Relaxed structures from a DFT study of Al at the coincidence interface of Cu(111) with Si-terminated 3C-SiC(111)

They can include metastable forms and reference structures, such as a clean host or a free molecule. Learned potentials proposed many of the starting structures, and made any amorphous part.

A slab (AlC36Cu90Si36, net moment 6.5 μB), relaxed in r2SCAN with the first 31 atoms held:
163
Lattice="8.8487 2.1895 0 -6.3205 6.5684 0 0 0 35.41" pbc="T T F"
Si -2.102 2.193 14.074
Si 0.854 2.906 14.081
Si 3.801 3.646 14.077
Si -4.214 4.379 14.081
Si -1.255 5.105 14.096
Si 1.691 5.828 14.074
Si -6.311 6.565 14.053
Si -3.354 7.295 14.074
Si -0.404 8.031 14.081
C 4.23 1.941 14.643
C 2.111 4.127 14.643
C 5.064 4.869 14.643
C 1.278 1.195 14.693
C 7.186 2.686 14.693
C -0.829 3.401 14.708
C -2.944 5.589 14.708
C 0.008 6.327 14.708
C 2.941 7.057 14.693
Cu -1.25 2.238 16.516
Cu -0.014 4.308 16.505
Cu -2.566 4.429 16.505
Cu -3.741 6.535 16.516
Cu 1.226 6.544 16.516
Cu -6.311 6.565 16.517
Cu -1.185 6.579 16.505
Cu 1.317 2.078 16.568
Cu 3.895 2.175 16.596
Cu 6.401 2.278 16.568
Cu 2.481 4.3 16.596
Cu 5.029 4.463 16.596
Cu 3.686 6.581 16.568
Si -2.099 2.188 6.505
Si 0.851 2.918 6.505
Si 3.801 3.646 6.503
Si -4.203 4.375 6.505
Si -1.255 5.106 6.5
Si 1.693 5.834 6.505
Si -6.312 6.565 6.502
Si -3.36 7.295 6.505
Si -0.414 8.023 6.505
C 1.273 1.213 7.109
C 4.223 1.943 7.118
C 7.172 2.673 7.109
C -0.835 3.403 7.114
C 2.116 4.132 7.118
C 5.065 4.863 7.118
C -2.94 5.592 7.114
C 0.009 6.321 7.114
C 2.959 7.051 7.109
Si 1.274 1.214 9.018
Si 4.223 1.943 9.024
Si 7.171 2.673 9.018
Si -0.835 3.403 9.023
Si 2.115 4.132 9.024
Si 5.065 4.863 9.024
Si -2.939 5.593 9.023
Si 0.009 6.321 9.023
Si 2.959 7.051 9.018
C -0.412 1.699 9.636
C 2.536 2.427 9.643
C 5.489 3.159 9.643
C -2.519 3.891 9.647
C 0.429 4.618 9.647
C 3.378 5.35 9.643
C -4.627 6.079 9.636
C -1.675 6.808 9.647
C 1.273 7.538 9.636
Si -0.412 1.7 11.538
Si 2.538 2.428 11.547
Si 5.488 3.161 11.547
Si 3.378 5.349 11.547
Si -4.625 6.078 11.538
Si 1.272 7.538 11.538
Si -2.521 3.892 11.552
Si 0.429 4.616 11.553
Si -1.673 6.808 11.553
C -2.092 2.188 12.164
C 0.85 2.909 12.166
C 3.801 3.646 12.157
C -4.21 4.381 12.166
C -1.255 5.106 12.182
C 1.69 5.839 12.164
C -6.311 6.565 12.154
C -3.363 7.289 12.164
C -0.406 8.026 12.166
Cu -0.01 1.45 18.611
Cu 2.554 1.457 18.62
Cu 5.098 1.454 18.613
Cu -1.28 3.649 18.587
Cu 1.256 3.617 18.613
Cu 3.801 3.644 18.63
Cu 6.318 3.66 18.621
Cu 0.018 5.812 18.586
Cu 2.53 5.816 18.621
Cu -5.044 5.853 18.611
Cu -2.505 5.854 18.586
Cu 5.05 5.863 18.614
Cu 1.287 8.01 18.611
Cu 1.269 0.726 20.678
Cu -2.526 2.917 20.676
Cu -0.005 2.907 20.672
Cu 2.532 2.91 20.688
Cu 5.067 2.909 20.689
Cu 7.591 2.907 20.678
Cu -3.782 5.114 20.673
Cu -1.257 5.101 20.658
Cu 1.268 5.093 20.674
Cu 3.801 5.104 20.69
Cu -2.513 7.292 20.674
Cu 0.017 7.282 20.672
Cu 2.541 7.289 20.679
Cu -1.266 2.171 22.737
Cu 1.261 2.176 22.741
Cu 3.796 2.175 22.743
Cu 6.327 2.168 22.741
Cu -2.524 4.369 22.734
Cu -0.001 4.363 22.734
Cu 2.532 4.366 22.744
Cu 5.061 4.364 22.744
Cu -3.788 6.561 22.737
Cu -1.256 6.552 22.734
Cu 1.274 6.55 22.737
Cu 3.801 6.559 22.741
Cu 2.533 8.742 22.741
Cu -0.002 1.442 24.804
Cu 5.057 1.448 24.808
Cu 2.523 1.45 24.807
Cu -1.265 3.627 24.8
Cu 1.268 3.634 24.807
Cu 3.794 3.635 24.813
Cu 6.321 3.627 24.808
Cu -5.056 5.829 24.805
Cu -2.532 5.83 24.8
Cu 0.009 5.826 24.801
Cu 2.536 5.827 24.809
Cu 5.056 5.823 24.808
Cu 1.27 8.012 24.806
Cu 1.26 0.711 26.865
Cu -2.535 2.89 26.871
Cu 0.005 2.891 26.868
Cu 2.527 2.903 26.872
Cu 5.052 2.901 26.873
Cu 7.584 2.901 26.866
Cu -3.806 5.09 26.869
Al -1.265 5.091 26.887
Cu 1.277 5.092 26.871
Cu 3.792 5.089 26.873
Cu -2.538 7.29 26.87
Cu 0.004 7.292 26.87
Cu 2.527 7.282 26.867
Cu -1.263 2.171 28.915
Cu 1.269 2.166 28.913
Cu 3.792 2.173 28.919
Cu 6.319 2.178 28.914
Cu -2.535 4.356 28.944
Cu 0.005 4.356 28.943
Cu 2.529 4.356 28.92
Cu 5.052 4.358 28.92
Cu -3.795 6.545 28.915
Cu 3.784 6.545 28.915
Cu -1.266 6.555 28.943
Cu 1.261 6.551 28.916
Cu 2.526 8.738 28.908
